Relaxed surfaces of Zr (Fm-3m)

Miller indices refer to the conventional cell with roughly a = 4.5 Å. A slab's termination, or an adsorbate's site, needn't be the most stable one. Unless it was free, the lattice is the bulk crystal's, which may come from another functional.

A (111) slab (Zr4), relaxed in RPBE:
4
Lattice="3.2278 0 0 -1.6139 2.7954 0 0 0 22.9065" pbc="T T F"
Zr 0 0 7.631
Zr 0 1.864 10.104
Zr 1.614 0.932 12.802
Zr 0 0 15.276

A (111) slab with H added as an adsorbate (HZr16), relaxed in RPBE with the first 8 atoms held:
17
Lattice="6.4557 0 0 -3.2278 5.5908 0 0 0 22.9065" pbc="T T F"
Zr 0 0 6.381
Zr 3.228 0 6.381
Zr -1.614 2.795 6.381
Zr 1.614 2.795 6.381
Zr 0 1.864 8.854
Zr 3.228 1.864 8.854
Zr -1.614 4.659 8.854
Zr 1.614 4.659 8.854
Zr 0 3.727 11.54
Zr 1.639 0.946 11.569
Zr 4.817 0.946 11.569
Zr 3.228 3.698 11.569
Zr 0 0 13.989
Zr -1.562 2.826 14.089
Zr 1.562 2.826 14.089
Zr 0 5.53 14.089
H 0 3.727 15.215

A (111) slab with H added as an adsorbate (HZr16), relaxed in RPBE with the first 8 atoms held:
17
Lattice="6.4557 0 0 -3.2278 5.5908 0 0 0 22.9065" pbc="T T F"
Zr 0 0 6.381
Zr 3.228 0 6.381
Zr -1.614 2.795 6.381
Zr 1.614 2.795 6.381
Zr 0 1.864 8.854
Zr 3.228 1.864 8.854
Zr -1.614 4.659 8.854
Zr 1.614 4.659 8.854
Zr 3.228 3.727 11.51
Zr 1.61 0.934 11.56
Zr 4.846 0.934 11.56
Zr 0 3.722 11.56
Zr 0 0.007 14.048
Zr 3.228 0 14.021
Zr -1.608 2.792 14.048
Zr 1.608 2.792 14.048
H 0 1.864 15.15

A (111) slab (Zr16), relaxed in RPBE with the first 8 atoms held:
16
Lattice="6.4557 0 0 -3.2278 5.5908 0 0 0 22.9065" pbc="T T F"
Zr 0 0 6.381
Zr 3.228 0 6.381
Zr -1.614 2.795 6.381
Zr 1.614 2.795 6.381
Zr 0 1.864 8.854
Zr 3.228 1.864 8.854
Zr -1.614 4.659 8.854
Zr 1.614 4.659 8.854
Zr 0 3.727 11.477
Zr 1.603 0.926 11.584
Zr 4.852 0.926 11.584
Zr 3.228 3.739 11.584
Zr -1.564 2.824 14.015
Zr 1.564 2.824 14.015
Zr 0 5.534 14.015
Zr 0 0 14.097

A (111) slab with OH added as an adsorbate (HOZr16), relaxed in RPBE with the first 8 atoms held:
18
Lattice="6.4557 0 0 -3.2278 5.5908 0 0 0 22.9065" pbc="T T F"
Zr 0 0 6.381
Zr 3.228 0 6.381
Zr -1.614 2.795 6.381
Zr 1.614 2.795 6.381
Zr 0 1.864 8.854
Zr 3.228 1.864 8.854
Zr -1.614 4.659 8.854
Zr 1.614 4.659 8.854
Zr 1.614 0.934 11.534
Zr 4.842 0.904 11.559
Zr 0.026 3.743 11.564
Zr 3.202 3.743 11.563
Zr 4.841 2.795 13.927
Zr 0.037 0.024 14.075
Zr 3.192 0.024 14.076
Zr 1.614 2.755 14.08
O 1.614 4.662 15.347
H 1.615 4.666 16.319

A (111) slab with OH added as an adsorbate (HOZr16), relaxed in RPBE with the first 8 atoms held:
18
Lattice="6.4557 0 0 -3.2278 5.5908 0 0 0 22.9065" pbc="T T F"
Zr 0 0 6.381
Zr 3.228 0 6.381
Zr -1.614 2.795 6.381
Zr 1.614 2.795 6.381
Zr 0 1.864 8.854
Zr 3.228 1.864 8.854
Zr -1.614 4.659 8.854
Zr 1.614 4.659 8.854
Zr 1.659 0.961 11.524
Zr 4.797 0.961 11.521
Zr 3.228 3.677 11.519
Zr 0.001 3.732 11.703
Zr 3.227 5.59 13.834
Zr 3.231 0.029 14.166
Zr 1.64 2.785 14.163
Zr 4.82 2.783 14.161
O -0.001 3.728 15.494
H 0 3.724 16.466

A (111) slab (Zr16), relaxed in RPBE with the first 8 atoms held:
16
Lattice="6.4557 0 0 -3.2278 5.5908 0 0 0 22.9065" pbc="T T F"
Zr 0 0 6.381
Zr 3.228 0 6.381
Zr -1.614 2.795 6.381
Zr 1.614 2.795 6.381
Zr 0 1.864 8.854
Zr 3.228 1.864 8.854
Zr -1.614 4.659 8.854
Zr 1.614 4.659 8.854
Zr 1.614 0.921 11.505
Zr 4.842 0.924 11.479
Zr 0.004 3.685 11.623
Zr 3.224 3.684 11.622
Zr -0.015 0.048 13.983
Zr 3.244 0.049 13.984
Zr 1.614 2.715 14.108
Zr 4.841 2.71 14.086
